Relaxed surfaces of C48Li19Ga8 (P-3m1)

Miller indices refer to the conventional cell with roughly a = 4.3 Å, c = 47.8 Å. A slab's termination, or an adsorbate's site, needn't be the most stable one. Unless it was free, the lattice is the bulk crystal's, which may come from another functional.

A (0001) slab (48 C, 8 Ga and 19 Li atoms), relaxed in r2SCAN+rVV10:
75
Lattice="4.2979 0 0 -2.149 3.7221 0 0 0 58.4354" pbc="T T F"
C 1.432 0 7.053
C 2.865 0 7.053
C -0.716 1.241 7.053
C 0.716 1.241 7.053
C -1.433 2.482 7.053
C 1.433 2.482 7.053
Li 0 0 8.89
C 1.434 0 10.713
C 2.864 0 10.713
C -0.717 1.242 10.713
C 0.717 1.242 10.713
C -1.432 2.48 10.713
C 1.432 2.48 10.713
Li 0 0 12.518
C 1.434 0 14.327
C 2.864 0 14.327
C -0.717 1.242 14.327
C 0.717 1.242 14.327
C -1.432 2.48 14.327
C 1.432 2.48 14.327
Li 0 0 16.132
C 1.433 0 17.942
C 2.865 0 17.942
C 0.717 1.241 17.942
C 3.581 1.241 17.942
C 1.433 2.481 17.942
C 2.865 2.481 17.942
Li 0 2.481 19.946
Li 0 0 21.184
Ga 2.149 1.241 21.862
Ga 0 2.481 22.749
Li 0 0 23.728
Li 2.149 1.241 24.621
Li 0 2.481 25.622
Ga 0 0 26.473
Ga 2.149 1.241 27.382
Li 0 2.481 28.244
Li 0 0 29.218
Li 2.149 1.241 30.191
Ga 0 2.481 31.054
Ga 0 0 31.962
Li 2.149 1.241 32.814
Li 0 2.481 33.814
Li 0 0 34.708
Ga 2.149 1.241 35.686
Ga 0 2.481 36.574
Li 0 0 37.251
Li 2.149 1.241 38.489
C -0.716 1.241 40.493
C 0.716 1.241 40.493
C -1.432 2.481 40.493
C 1.432 2.481 40.493
C -0.716 3.722 40.493
C 0.716 3.722 40.493
Li 0 0 42.303
C 1.434 0 44.109
C 2.864 0 44.109
C -0.717 1.242 44.109
C 0.717 1.242 44.109
C -1.432 2.48 44.109
C 1.432 2.48 44.109
Li 0 0 45.918
C 1.434 0 47.722
C 2.864 0 47.722
C -0.717 1.242 47.722
C 0.717 1.242 47.722
C -1.432 2.48 47.722
C 1.432 2.48 47.722
Li 0 0 49.545
C 1.432 0 51.382
C 2.865 0 51.382
C -0.716 1.241 51.382
C 0.716 1.241 51.382
C -1.433 2.482 51.382
C 1.433 2.482 51.382

A (01-13) slab (144 C, 24 Ga and 57 Li atoms), relaxed in r2SCAN+rVV10 with the first 83 atoms held:
225
Lattice="4.2979 0 0 -2.149 48.9344 0 0 0 24.975" pbc="T T F"
Li 0 27.255 10.46
C 1.432 4.584 10.678
C 2.866 4.584 10.678
Li 0 15.37 10.697
Li 2.149 31.866 10.654
C -0.717 42.652 10.674
C 0.717 42.652 10.674
Li 2.149 19.981 10.891
C -1.432 46.494 11.048
C 1.432 46.494 11.048
C 0.717 8.392 11.057
C 3.581 8.392 11.057
Li 0 24.706 11.058
C -1.432 35.316 11.12
C 1.432 35.316 11.12
Li 2.149 29.388 11.235
C 1.433 12.202 11.439
C 2.865 12.202 11.439
C 1.433 1.025 11.51
C 2.865 1.025 11.51
C -0.717 39.126 11.5
C 0.717 39.126 11.5
Li 0 44.719 11.464
Ga 2.149 17.163 11.551
Ga 0 21.964 11.7
C 0.717 4.867 11.883
C 3.581 4.867 11.883
Li 0 10.439 11.853
Ga 2.149 26.709 11.863
C -1.434 42.935 11.883
C 1.434 42.935 11.883
Ga 0 31.484 12.018
Li 2.149 14.436 12.19
C 1.434 8.675 12.266
C 2.864 8.675 12.266
Li 0 19.292 12.327
C -0.716 35.599 12.327
C 0.716 35.599 12.327
Li 0 41.175 12.295
C -0.716 46.777 12.256
C 0.716 46.777 12.256
Li 2.149 24.043 12.488
C 0.716 12.486 12.648
C 3.582 12.486 12.648
Li 0 28.793 12.648
C 0.716 1.308 12.719
C 3.582 1.308 12.719
Li 0 6.91 12.68
C -1.434 39.41 12.709
C 1.434 39.41 12.709
Li 2.149 33.649 12.785
Ga 0 16.601 12.957
C 1.434 5.15 13.092
C 2.864 5.15 13.092
Ga 2.149 21.377 13.112
Li 0 37.646 13.122
C -0.717 43.218 13.092
C 0.717 43.218 13.092
Ga 0 26.121 13.275
Ga 2.149 30.922 13.424
Li 0 3.366 13.511
C 0.717 8.959 13.475
C 3.581 8.959 13.475
C -1.433 35.883 13.536
C 1.433 35.883 13.536
C -1.433 47.061 13.465
C 1.433 47.061 13.465
Li 2.149 18.697 13.74
C 1.432 1.591 13.927
C 2.866 1.591 13.927
C 1.432 12.769 13.855
C 2.866 12.769 13.855
Li 0 23.379 13.917
C -0.717 39.693 13.918
C 0.717 39.693 13.918
Li 2.149 28.104 14.084
C 0.717 5.433 14.301
C 3.581 5.433 14.301
Li 2.149 16.219 14.321
Li 0 32.715 14.278
C -1.432 43.501 14.297
C 1.432 43.501 14.297
Li 0 20.83 14.515
Li 0 34.687 5.702
Li 2.149 39.668 6.519
Li 2.149 43.834 6.626
Li 2.149 5.689 6.83
Li 2.149 25.412 6.846
Li 2.149 9.854 6.879
Li 2.149 17.423 7.05
Li 0 19.485 6.974
Li 2.149 36.171 7.077
Li 2.149 2.317 7.237
C -1.492 41.627 7.169
C 1.492 41.627 7.169
Li 0 28.842 7.36
C 1.495 7.673 7.48
C 2.803 7.673 7.48
C -0.695 34.68 7.493
C 0.695 34.68 7.493
C -0.658 45.209 7.626
C 0.658 45.209 7.626
C 0.649 0.81 7.889
C 3.649 0.81 7.889
C 0.677 11.124 7.898
C 3.621 11.124 7.898
Li 0 13.311 8.019
Ga 0 16.077 7.966
Li 0 32.519 8.039
C -1.489 38.162 7.961
C 1.489 38.162 7.961
Ga 0 25.94 8.234
C 1.49 4.216 8.286
C 2.808 4.216 8.286
Ga 2.149 20.111 8.26
C -0.708 41.98 8.308
C 0.708 41.98 8.308
Li 0 23.298 8.411
Ga 2.149 30.296 8.397
C 0.706 7.909 8.647
C 3.592 7.909 8.647
C -1.424 34.728 8.727
C 1.424 34.728 8.727
C -1.438 45.726 8.699
C 1.438 45.726 8.699
Li 2.149 27.714 8.82
C 1.431 11.581 9.032
C 2.867 11.581 9.032
C 1.438 0.773 9.069
C 2.86 0.773 9.069
C -0.707 38.458 9.125
C 0.707 38.458 9.125
Ga 2.149 15.916 9.239
C 0.708 4.363 9.477
C 3.59 4.363 9.477
Ga 0 20.729 9.459
C -1.435 42.317 9.479
C 1.435 42.317 9.479
Ga 2.149 25.23 9.577
Li 0 18.028 9.74
C 1.435 8.14 9.843
C 2.863 8.14 9.843
Ga 0 30.28 9.752
C -0.716 35.009 9.928
C 0.716 35.009 9.928
C -0.719 46.161 9.852
C 0.719 46.161 9.852
Li 2.149 22.485 10.106
C 0.718 11.917 10.223
C 3.58 11.917 10.223
C 0.714 0.861 10.294
C 3.584 0.861 10.294
C -1.434 38.795 10.301
C 1.434 38.795 10.301
C 1.434 9.291 14.674
C 2.864 9.291 14.674
C -0.714 47.225 14.681
C 0.714 47.225 14.681
C -0.718 36.168 14.752
C 0.718 36.168 14.752
Li 2.149 25.601 14.869
C 0.716 13.077 15.047
C 3.581 13.077 15.047
C 0.719 1.924 15.123
C 3.579 1.924 15.123
C -1.435 39.945 15.132
C 1.435 39.945 15.132
Ga 0 17.805 15.223
Li 0 30.057 15.235
Ga 2.149 22.855 15.398
C 1.435 5.768 15.496
C 2.863 5.768 15.496
Ga 0 27.356 15.516
C -0.708 43.722 15.498
C 0.708 43.722 15.498
Ga 2.149 32.169 15.736
C 0.707 9.627 15.85
C 3.59 9.627 15.85
C -1.431 36.504 15.943
C 1.431 36.504 15.943
C -1.438 47.312 15.906
C 1.438 47.312 15.906
C 1.424 13.357 16.248
C 2.874 13.357 16.248
Li 2.149 20.371 16.155
C 1.438 2.359 16.276
C 2.86 2.359 16.276
C -0.706 40.176 16.328
C 0.706 40.176 16.328
Ga 2.149 17.789 16.578
Li 0 24.787 16.564
C 0.708 6.105 16.667
C 3.59 6.105 16.667
Ga 0 22.145 16.741
Ga 2.149 27.974 16.715
C -1.49 43.869 16.689
C 1.49 43.869 16.689
Li 0 15.566 16.936
C 1.489 9.923 17.014
C 2.809 9.923 17.014
Ga 0 32.008 17.009
Li 0 34.774 16.956
C -0.677 36.961 17.077
C 0.677 36.961 17.077
C -0.649 47.275 17.086
C 0.649 47.275 17.086
C 0.658 2.876 17.349
C 3.64 2.876 17.349
C 0.695 13.405 17.482
C 3.603 13.405 17.482
C -1.495 40.412 17.495
C 1.495 40.412 17.495
Li 0 19.243 17.615
Li 2.149 45.769 17.738
C 1.492 6.458 17.806
C 2.806 6.458 17.806
Li 2.149 11.914 17.898
Li 2.149 30.662 17.925
Li 0 28.601 18.001
Li 2.149 22.673 18.129
Li 2.149 38.231 18.096
Li 2.149 42.396 18.145
Li 2.149 4.251 18.349
Li 2.149 8.417 18.456
Li 0 13.398 19.273

A (10-13) slab (144 C, 24 Ga and 57 Li atoms), relaxed in r2SCAN+rVV10 with the first 83 atoms held:
225
Lattice="4.2979 0 0 2.149 48.9344 0 0 0 24.9357" pbc="T T F"
Ga 4.298 23.856 10.473
Li 4.298 13.671 10.634
C 1.432 2.885 10.654
C 2.866 2.885 10.654
Li 2.149 30.167 10.678
C 3.581 40.953 10.658
C 5.015 40.953 10.658
Ga 2.149 19.982 10.839
C 2.866 37.145 11.038
C 5.73 37.145 11.038
C 2.866 47.977 11.029
C 5.73 47.977 11.029
C 0.716 10.221 11.1
C 3.582 10.221 11.1
Li 4.298 26.528 11.099
Li 4.298 16.149 11.215
Li 2.149 0.818 11.445
C 3.582 33.335 11.42
C 5.014 33.335 11.42
C 1.432 6.411 11.48
C 2.866 6.411 11.48
Li 2.149 22.725 11.482
C 3.582 44.513 11.491
C 5.014 44.513 11.491
Li 2.149 12.171 11.557
Ga 4.298 29.219 11.73
Ga 4.298 18.829 11.843
Li 2.149 35.098 11.833
C 0.715 2.602 11.863
C 3.583 2.602 11.863
C 2.866 40.67 11.864
C 5.73 40.67 11.864
Li 2.149 25.273 12.079
Ga 2.149 14.898 12.196
C 3.583 36.862 12.246
C 5.013 36.862 12.246
C 3.582 47.694 12.236
C 5.014 47.694 12.236
Li 2.149 4.362 12.276
C 1.432 9.938 12.308
C 2.866 9.938 12.308
Li 4.298 21.495 12.468
C 2.866 33.051 12.628
C 5.73 33.051 12.628
C 0.715 6.127 12.689
C 3.583 6.127 12.689
Ga 2.149 28.091 12.74
Li 2.149 38.627 12.66
C 2.865 44.229 12.699
C 5.731 44.229 12.699
Li 2.149 17.716 12.857
C 1.432 2.319 13.072
C 2.866 2.319 13.072
Li 2.149 7.891 13.102
Ga 4.298 24.161 13.093
C 3.583 40.387 13.073
C 5.013 40.387 13.073
Ga 4.298 13.77 13.206
Li 2.149 30.818 13.379
C 2.865 47.411 13.445
C 5.731 47.411 13.445
C 0.716 9.655 13.515
C 3.582 9.655 13.515
Li 2.149 20.264 13.454
C 2.866 36.578 13.456
C 5.73 36.578 13.456
Li 2.149 42.171 13.491
Li 4.298 26.84 13.721
Li 4.298 16.461 13.837
C 3.582 32.769 13.835
C 5.014 32.769 13.835
C 1.432 5.844 13.898
C 2.866 5.844 13.898
C 3.581 43.946 13.907
C 5.015 43.946 13.907
Ga 2.149 23.007 14.097
C 0.717 2.036 14.278
C 3.581 2.036 14.278
Li 2.149 12.822 14.258
Li 4.298 29.318 14.301
C 2.866 40.104 14.282
C 5.73 40.104 14.282
Ga 4.298 19.133 14.463
Li 4.298 33.972 6.185
Li 4.298 6.002 6.548
Li 4.298 1.808 6.671
Li 4.298 39.863 6.785
Li 4.298 9.535 6.98
Li 4.298 12.706 7.095
C 0.657 4.04 7.19
C 3.641 4.04 7.19
Li 4.298 43.224 7.224
Li 2.149 16.56 7.269
Li 2.149 27.324 7.323
C 1.474 11.183 7.538
C 2.824 11.183 7.538
Ga 4.298 20.871 7.47
C 3.641 37.914 7.461
C 4.954 37.914 7.461
C 1.491 0.404 7.637
C 2.807 0.404 7.637
Li 4.298 23.662 7.654
C 2.859 33.967 7.722
C 5.736 33.967 7.722
Ga 2.149 29.937 7.949
Li 4.298 31.846 7.887
Li 4.298 35.705 7.877
C 2.798 44.732 7.869
C 5.798 44.732 7.869
C 0.659 7.546 7.99
C 3.639 7.546 7.99
Ga 2.149 19.712 8.172
C 1.44 3.632 8.311
C 2.858 3.632 8.311
C 3.639 41.318 8.266
C 4.957 41.318 8.266
Ga 4.298 15.524 8.492
Li 4.298 18.277 8.576
Li 4.298 26.224 8.631
C 2.856 37.62 8.616
C 5.74 37.62 8.616
C 0.719 10.897 8.728
C 3.579 10.897 8.728
C 2.86 48.787 8.694
C 5.736 48.787 8.694
Li 2.149 22.318 8.759
Ga 4.298 29.084 8.995
C 3.561 33.776 8.969
C 5.035 33.776 8.969
C 3.587 44.766 9.05
C 5.009 44.766 9.05
C 1.442 7.174 9.133
C 2.855 7.174 9.133
Ga 2.149 24.965 9.35
C 0.714 3.251 9.468
C 3.584 3.251 9.468
C 2.856 41.172 9.456
C 5.74 41.172 9.456
Ga 2.149 14.877 9.596
C 3.585 37.383 9.819
C 5.011 37.383 9.819
C 3.579 48.324 9.835
C 5.017 48.324 9.835
C 1.433 10.557 9.916
C 2.864 10.557 9.916
Li 4.298 20.996 9.97
Li 2.149 27.731 10.01
Li 2.149 17.474 10.128
C 2.866 33.56 10.201
C 5.73 33.56 10.201
C 0.715 6.779 10.292
C 3.583 6.779 10.292
C 2.863 44.677 10.275
C 5.733 44.677 10.275
C 3.583 36.21 14.644
C 5.013 36.21 14.644
C 1.432 9.429 14.735
C 2.866 9.429 14.735
C 3.584 47.247 14.661
C 5.012 47.247 14.661
Li 2.149 25.515 14.807
Li 2.149 15.258 14.926
Li 4.298 21.993 14.966
C 1.433 32.432 15.019
C 2.864 32.432 15.019
C 0.713 5.606 15.117
C 3.585 5.606 15.117
C 2.868 43.599 15.1
C 5.728 43.599 15.1
Ga 2.149 28.112 15.339
C 1.442 1.817 15.48
C 2.856 1.817 15.48
C 3.584 39.738 15.468
C 5.012 39.738 15.468
Ga 2.149 18.024 15.586
C 2.855 35.815 15.803
C 5.74 35.815 15.803
Ga 4.298 13.905 15.94
C 2.86 47.157 15.886
C 5.736 47.157 15.886
C 0.737 9.213 15.966
C 3.561 9.213 15.966
Li 2.149 20.671 16.177
C 3.579 32.092 16.208
C 5.017 32.092 16.208
C 3.587 43.137 16.242
C 5.009 43.137 16.242
C 1.442 5.369 16.319
C 2.856 5.369 16.319
Li 4.298 16.765 16.305
Li 4.298 24.712 16.359
Ga 4.298 27.465 16.444
C 2.858 39.357 16.625
C 5.738 39.357 16.625
C 0.659 1.671 16.67
C 3.639 1.671 16.67
Ga 2.149 23.277 16.764
C 3.639 35.443 16.945
C 4.957 35.443 16.945
Li 4.298 11.143 17.049
Ga 2.149 13.052 16.986
Li 4.298 7.284 17.059
C 3.649 47.192 17.066
C 4.947 47.192 17.066
C 1.439 9.022 17.214
C 2.859 9.022 17.214
Li 4.298 19.327 17.282
C 2.807 42.585 17.299
C 5.789 42.585 17.299
C 1.474 31.806 17.397
C 2.824 31.806 17.397
C 0.657 5.075 17.475
C 3.641 5.075 17.475
Ga 4.298 22.118 17.466
Li 2.149 15.665 17.613
Li 2.149 26.429 17.667
C 3.641 38.949 17.745
C 4.955 38.949 17.745
Li 2.149 48.7 17.712
Li 4.298 30.283 17.841
Li 4.298 33.454 17.956
Li 4.298 3.126 18.151
Li 4.298 41.181 18.264
Li 4.298 36.987 18.388
Li 4.298 9.017 18.751

A (10-10) slab (144 C, 24 Ga and 57 Li atoms), relaxed in r2SCAN+rVV10 with the first 75 atoms held:
225
Lattice="4.2979 0 0 0 47.6434 0 0 0 23.9879" pbc="T T F"
C 0.716 1.634 10.754
C 3.582 1.634 10.754
C 0.717 5.29 10.752
C 3.581 5.29 10.752
C 0.717 8.911 10.752
C 3.581 8.911 10.752
C 0.717 12.533 10.753
C 3.581 12.533 10.753
Ga 2.149 16.469 10.753
Li 2.149 19.233 10.753
Ga 2.149 21.978 10.753
Li 2.149 24.794 10.753
Li 2.149 27.412 10.753
Ga 2.149 30.306 10.753
Li 2.149 33.107 10.753
C 0.716 35.11 10.753
C 3.582 35.11 10.753
C 0.717 38.733 10.752
C 3.581 38.733 10.752
C 0.717 42.354 10.752
C 3.581 42.354 10.752
C 0.716 46.009 10.754
C 3.582 46.009 10.754
C 1.432 1.634 11.994
C 2.866 1.634 11.994
Li 0 3.457 11.994
C 1.434 5.29 11.994
C 2.864 5.29 11.994
Li 0 7.098 11.994
C 1.434 8.911 11.994
C 2.864 8.911 11.994
Li 0 10.722 11.994
C 1.433 12.533 11.994
C 2.865 12.533 11.994
Li 0 15.786 11.994
Li 0 18.331 11.994
Ga 0 21.083 11.994
Li 0 23.822 11.994
Ga 0 26.56 11.994
Li 0 29.312 11.994
Li 0 31.857 11.994
C 1.433 35.11 11.994
C 2.865 35.11 11.994
Li 0 36.922 11.994
C 1.434 38.733 11.994
C 2.864 38.733 11.994
Li 0 40.546 11.994
C 1.434 42.354 11.994
C 2.864 42.354 11.994
Li 0 44.186 11.994
C 1.432 46.009 11.994
C 2.866 46.009 11.994
C 0.716 1.634 13.234
C 3.582 1.634 13.234
C 0.717 5.29 13.236
C 3.581 5.29 13.236
C 0.717 8.911 13.236
C 3.581 8.911 13.236
C 0.716 12.533 13.235
C 3.582 12.533 13.235
Li 2.149 14.536 13.235
Ga 2.149 17.337 13.235
Li 2.149 20.231 13.235
Li 2.149 22.849 13.235
Ga 2.149 25.666 13.235
Li 2.149 28.41 13.235
Ga 2.149 31.174 13.235
C 0.717 35.11 13.235
C 3.581 35.11 13.235
C 0.717 38.733 13.236
C 3.581 38.733 13.236
C 0.717 42.354 13.236
C 3.581 42.354 13.236
C 0.716 46.009 13.234
C 3.582 46.009 13.234
Li 0 33.631 5.916
Li 2.149 43.715 6.046
Li 2.149 4.052 6.089
Li 2.149 7.684 6.13
Li 2.149 40.128 6.081
Li 2.149 15.232 6.239
Li 2.149 36.423 6.197
Li 0 19.873 6.329
Li 2.149 11.539 6.497
Li 0 28.011 6.726
Li 0 25.072 6.757
Ga 0 17.347 6.985
Ga 0 30.841 6.953
C 1.487 5.899 7.145
C 2.811 5.899 7.145
Ga 0 22.38 7.136
C 1.451 34.533 7.099
C 2.847 34.533 7.099
C 1.488 38.286 7.122
C 2.81 38.286 7.122
C 1.488 41.897 7.123
C 2.81 41.897 7.123
C 1.504 2.308 7.195
C 2.794 2.308 7.195
C 1.488 9.56 7.155
C 2.81 9.56 7.155
C 1.504 45.447 7.176
C 2.794 45.447 7.176
C 1.467 13.577 7.28
C 2.831 13.577 7.28
Li 2.149 32.49 7.42
Li 0 14.93 7.863
Ga 2.149 21.283 8.051
Li 2.149 23.957 8.146
Ga 2.149 26.663 8.136
Li 2.149 29.582 8.116
Li 2.149 18.162 8.167
C 0.706 2.003 8.325
C 3.591 2.003 8.325
C 0.709 5.635 8.317
C 3.589 5.635 8.317
C 0.708 9.276 8.321
C 3.59 9.276 8.321
C 0.721 12.931 8.326
C 3.577 12.931 8.326
C 0.723 34.878 8.29
C 3.575 34.878 8.29
C 0.708 38.484 8.305
C 3.59 38.484 8.305
C 0.709 42.095 8.306
C 3.589 42.095 8.306
C 0.706 45.708 8.316
C 3.592 45.708 8.316
Li 0 20.101 9.168
Ga 0 25.732 9.388
Li 0 28.36 9.423
Ga 0 31.016 9.424
C 1.434 1.775 9.525
C 2.864 1.775 9.525
C 1.433 5.425 9.516
C 2.865 5.425 9.516
C 1.435 9.053 9.519
C 2.863 9.053 9.519
C 1.434 12.648 9.531
C 2.864 12.648 9.531
Ga 0 17.174 9.546
C 1.429 35.044 9.51
C 2.868 35.044 9.51
C 1.434 38.637 9.514
C 2.864 38.637 9.514
C 1.433 42.252 9.514
C 2.865 42.252 9.514
C 1.434 45.895 9.523
C 2.864 45.895 9.523
Li 0 22.861 9.626
Li 0 24.782 14.362
Ga 0 30.469 14.442
C 1.434 1.748 14.465
C 2.864 1.748 14.465
C 1.433 5.392 14.474
C 2.865 5.392 14.474
C 1.434 9.006 14.474
C 2.864 9.006 14.474
C 1.429 12.599 14.478
C 2.868 12.599 14.478
C 1.434 34.996 14.457
C 2.864 34.996 14.457
C 1.435 38.591 14.469
C 2.863 38.591 14.469
C 1.433 42.218 14.471
C 2.865 42.218 14.471
C 1.434 45.868 14.463
C 2.864 45.868 14.463
Ga 0 16.627 14.564
Li 0 19.283 14.565
Ga 0 21.912 14.6
Li 0 27.543 14.82
C 0.706 1.935 15.672
C 3.592 1.935 15.672
C 0.709 5.548 15.682
C 3.589 5.548 15.682
C 0.708 9.159 15.683
C 3.59 9.159 15.683
C 0.723 12.765 15.698
C 3.575 12.765 15.698
C 0.721 34.712 15.662
C 3.577 34.712 15.662
C 0.708 38.367 15.667
C 3.59 38.367 15.667
C 0.709 42.009 15.671
C 3.589 42.009 15.671
C 0.706 45.641 15.663
C 3.591 45.641 15.663
Li 2.149 23.686 15.842
Li 2.149 29.481 15.821
Li 2.149 18.062 15.872
Ga 2.149 20.98 15.852
Ga 2.149 26.36 15.937
Li 0 32.713 16.125
Li 2.149 15.154 16.568
C 1.467 34.066 16.707
C 2.831 34.066 16.707
C 1.504 2.197 16.811
C 2.794 2.197 16.811
C 1.488 38.084 16.833
C 2.81 38.084 16.833
C 1.487 41.744 16.843
C 2.811 41.744 16.843
C 1.504 45.335 16.793
C 2.794 45.335 16.793
C 1.488 5.746 16.865
C 2.81 5.746 16.865
C 1.488 9.357 16.866
C 2.81 9.357 16.866
C 1.451 13.111 16.889
C 2.847 13.111 16.889
Ga 0 25.263 16.852
Ga 0 16.802 17.035
Ga 0 30.296 17.003
Li 0 22.571 17.231
Li 0 19.633 17.262
Li 2.149 36.105 17.491
Li 0 27.77 17.659
Li 2.149 32.412 17.749
Li 2.149 11.22 17.791
Li 2.149 3.928 17.942
Li 2.149 7.515 17.907
Li 2.149 39.959 17.858
Li 2.149 43.591 17.899
Li 0 14.012 18.072

A (10-13) slab (144 C, 24 Ga and 57 Li atoms), relaxed in r2SCAN+rVV10 with the first 82 atoms held:
225
Lattice="4.2979 0 0 2.149 48.9344 0 0 0 24.7702" pbc="T T F"
Ga 2.149 23.007 10.492
C 0.717 2.036 10.674
C 3.581 2.036 10.674
Li 2.149 12.822 10.654
Li 4.298 29.318 10.697
C 2.866 40.104 10.678
C 5.73 40.104 10.678
Ga 4.298 19.133 10.859
C 3.581 47.128 11.048
C 5.015 47.128 11.048
C 1.433 9.371 11.12
C 2.865 9.371 11.12
Li 2.149 25.679 11.119
C 3.581 36.296 11.057
C 5.015 36.296 11.057
Li 2.149 15.3 11.235
C 1.433 32.485 11.44
C 2.865 32.485 11.44
C 0.717 5.561 11.5
C 3.581 5.561 11.5
Li 4.298 21.875 11.501
C 2.865 43.663 11.51
C 5.731 43.663 11.51
Li 2.149 48.903 11.464
Li 4.298 11.321 11.577
Ga 2.149 28.37 11.749
C 1.434 1.753 11.883
C 2.864 1.753 11.883
Ga 2.149 17.979 11.863
Li 4.298 34.249 11.853
C 3.581 39.821 11.883
C 5.015 39.821 11.883
Li 4.298 24.424 12.099
Ga 4.298 14.049 12.216
Li 4.298 3.513 12.295
C 0.717 9.088 12.327
C 3.581 9.088 12.327
C 2.864 36.012 12.266
C 5.732 36.012 12.266
C 2.865 46.845 12.256
C 5.731 46.845 12.256
Li 2.149 20.645 12.488
C 3.581 32.202 12.648
C 5.015 32.202 12.648
C 1.434 5.278 12.709
C 2.864 5.278 12.709
Li 4.298 37.777 12.68
C 3.582 43.38 12.719
C 5.014 43.38 12.719
Ga 4.298 27.242 12.759
Li 4.298 16.867 12.876
C 0.717 1.469 13.092
C 3.581 1.469 13.092
Li 4.298 7.041 13.122
Ga 2.149 23.311 13.112
C 2.864 39.538 13.092
C 5.732 39.538 13.092
Ga 2.149 12.921 13.226
Li 4.298 29.969 13.398
C 1.433 8.805 13.535
C 2.865 8.805 13.535
Li 4.298 19.415 13.474
C 3.581 35.729 13.475
C 5.015 35.729 13.475
Li 4.298 41.322 13.511
C 3.582 46.562 13.465
C 5.014 46.562 13.465
Li 2.149 25.991 13.74
C 0.717 4.995 13.918
C 3.581 4.995 13.918
Li 2.149 15.611 13.856
C 1.433 31.919 13.855
C 2.865 31.919 13.855
C 2.866 43.097 13.927
C 5.73 43.097 13.927
Ga 4.298 22.157 14.116
C 1.432 1.187 14.297
C 2.866 1.187 14.297
Li 4.298 11.972 14.278
Li 2.149 28.469 14.321
C 3.581 39.254 14.301
C 5.015 39.254 14.301
Li 4.298 10.899 5.851
Li 2.149 38.549 6.128
Li 2.149 32.893 6.172
Li 2.149 5.177 6.591
Li 2.149 0.984 6.699
C 3.638 39.924 7.028
C 4.958 39.924 7.028
Li 2.149 8.713 7.103
C 1.492 3.216 7.218
C 2.806 3.216 7.218
Li 4.298 15.779 7.318
Li 4.298 26.385 7.28
C 2.806 36.856 7.435
C 5.79 36.856 7.435
Li 2.149 11.939 7.526
Ga 2.149 20.031 7.491
C 0.699 10.4 7.561
C 3.599 10.4 7.561
Li 2.149 22.83 7.677
C 3.586 32.946 7.718
C 5.01 32.946 7.718
C 2.808 48.52 7.666
C 5.788 48.52 7.666
Li 2.149 34.683 7.803
Ga 4.298 28.974 7.92
Li 2.149 30.936 7.909
C 1.488 6.729 8.019
C 2.81 6.729 8.019
C 3.675 44.437 7.985
C 4.921 44.437 7.985
Ga 4.298 18.866 8.196
C 2.866 40.159 8.203
C 5.729 40.159 8.203
C 0.709 2.798 8.336
C 3.589 2.798 8.336
Ga 2.149 14.691 8.515
C 3.59 36.69 8.618
C 5.006 36.69 8.618
Li 2.149 17.461 8.677
Li 2.149 25.4 8.661
C 3.586 47.964 8.721
C 5.009 47.964 8.721
C 1.422 10.078 8.751
C 2.876 10.078 8.751
Li 4.298 21.471 8.774
Ga 2.149 28.246 9.047
C 2.887 32.844 8.976
C 5.709 32.844 8.976
C 2.85 44.208 9.098
C 5.746 44.208 9.098
C 0.707 6.339 9.158
C 3.591 6.339 9.158
Ga 4.298 24.117 9.368
C 3.579 40.205 9.444
C 5.016 40.205 9.444
Li 2.149 42.058 9.379
C 1.435 2.408 9.49
C 2.863 2.408 9.49
Ga 4.298 14.008 9.602
C 2.863 36.512 9.833
C 5.733 36.512 9.833
C 0.715 9.718 9.94
C 3.583 9.718 9.94
C 2.867 47.49 9.858
C 5.728 47.49 9.858
Li 2.149 20.161 9.992
Li 4.298 26.878 10.024
Li 4.298 16.607 10.161
C 3.582 32.682 10.217
C 5.014 32.682 10.217
C 1.434 5.935 10.312
C 2.864 5.935 10.312
C 3.586 43.927 10.307
C 5.01 43.927 10.307
Ga 2.149 18.224 14.581
C 2.862 35.384 14.668
C 5.734 35.384 14.668
C 2.863 46.428 14.686
C 5.733 46.428 14.686
C 0.717 8.571 14.751
C 3.581 8.571 14.751
Li 4.298 24.664 14.818
Li 4.298 14.373 14.965
Li 2.149 21.128 14.993
C 3.582 31.61 15.046
C 5.014 31.61 15.046
C 1.435 4.808 15.144
C 2.863 4.808 15.144
C 3.58 42.745 15.117
C 5.016 42.745 15.117
Ga 4.298 27.258 15.364
C 0.708 1.02 15.508
C 3.59 1.02 15.508
C 2.869 38.853 15.478
C 5.727 38.853 15.478
Ga 4.298 17.124 15.65
C 3.592 35.025 15.838
C 5.004 35.025 15.838
C 3.587 46.389 15.913
C 5.008 46.389 15.913
C 1.428 8.333 15.966
C 2.87 8.333 15.966
Ga 2.149 12.971 15.993
Li 4.298 19.783 16.209
C 1.428 31.309 16.246
C 2.869 31.309 16.246
C 2.86 42.254 16.248
C 5.736 42.254 16.248
C 0.706 4.675 16.355
C 3.591 4.675 16.355
Li 2.149 15.851 16.368
Li 2.149 23.838 16.355
Ga 2.149 26.61 16.467
C 3.619 38.432 16.621
C 4.977 38.432 16.621
C 1.489 0.95 16.708
C 2.809 0.95 16.708
Ga 4.298 22.401 16.775
Ga 4.298 12.066 17.025
C 2.803 34.667 16.978
C 5.793 34.667 16.978
C 2.798 46.476 17.092
C 5.798 46.476 17.092
C 0.68 8.161 17.18
C 3.618 8.161 17.18
C 3.646 41.651 17.264
C 4.95 41.651 17.264
Li 2.149 18.446 17.371
C 3.622 31.048 17.44
C 4.974 31.048 17.44
Li 2.149 36.945 17.41
C 1.494 4.559 17.543
C 2.804 4.559 17.543
Ga 2.149 21.245 17.5
Li 2.149 9.747 17.732
Li 4.298 14.676 17.659
Li 4.298 25.556 17.686
Li 2.149 39.888 17.68
Li 4.298 47.978 17.774
Li 2.149 29.544 17.911
Li 2.149 32.695 18.043
Li 2.149 2.499 18.1
Li 2.149 6.795 18.13
